Relaxed surfaces of AlCuAs2Rb2 (Ibam)

Miller indices refer to the conventional cell with roughly a = 6.1 Å, b = 16.0 Å, c = 6.2 Å. A slab's termination, or an adsorbate's site, needn't be the most stable one. Unless it was free, the lattice is the bulk crystal's, which may come from another functional.

A (010) slab (4 Al, 8 As, 4 Cu and 8 Rb atoms), relaxed in r2SCAN+rVV10:
24
Lattice="6.0028 0 0 0 6.0978 0 0 0 29.7732" pbc="T T F"
Rb 4.418 0 7.872
Rb 1.584 3.049 7.872
As 1.446 0 9.414
As 4.556 3.049 9.414
Al 0 1.524 10.796
Cu 3.001 1.524 10.795
Al 0 4.573 10.796
Cu 3.001 4.573 10.795
As 4.574 0 12.201
As 1.429 3.049 12.201
Rb 1.615 0 13.655
Rb 4.387 3.049 13.655
Rb 4.617 0 16.118
Rb 1.386 3.049 16.118
As 1.573 0 17.572
As 4.43 3.049 17.572
Cu 0 1.524 18.978
Al 3.001 1.524 18.977
Cu 0 4.573 18.978
Al 3.001 4.573 18.977
As 4.448 0 20.359
As 1.555 3.049 20.359
Rb 1.417 0 21.901
Rb 4.586 3.049 21.901

A (010) slab (6 Al, 12 As, 6 Cu and 12 Rb atoms), relaxed in r2SCAN+rVV10 with the first 12 atoms held:
36
Lattice="6.0028 0 0 0 6.0978 0 0 0 37.9318" pbc="T T F"
Rb 4.618 0 16.109
Rb 1.384 3.049 16.109
As 1.573 0 17.567
As 4.43 3.049 17.567
Cu 0 1.524 18.966
Al 3.001 1.524 18.966
Cu 0 4.573 18.966
Al 3.001 4.573 18.966
As 4.43 0 20.365
As 1.573 3.049 20.365
Rb 1.384 0 21.823
Rb 4.618 3.049 21.823
Rb 4.418 0 7.872
Rb 1.584 3.049 7.872
As 1.446 0 9.414
As 4.556 3.049 9.414
Al 0 1.524 10.796
Cu 3.001 1.524 10.795
Al 0 4.573 10.796
Cu 3.001 4.573 10.795
As 4.574 0 12.201
As 1.429 3.049 12.201
Rb 1.615 0 13.655
Rb 4.387 3.049 13.655
Rb 4.387 0 24.277
Rb 1.615 3.049 24.277
As 1.429 0 25.731
As 4.574 3.049 25.731
Al 0 1.524 27.136
Cu 3.001 1.524 27.136
Al 0 4.573 27.136
Cu 3.001 4.573 27.136
As 4.556 0 28.518
As 1.446 3.049 28.518
Rb 1.584 0 30.06
Rb 4.418 3.049 30.06
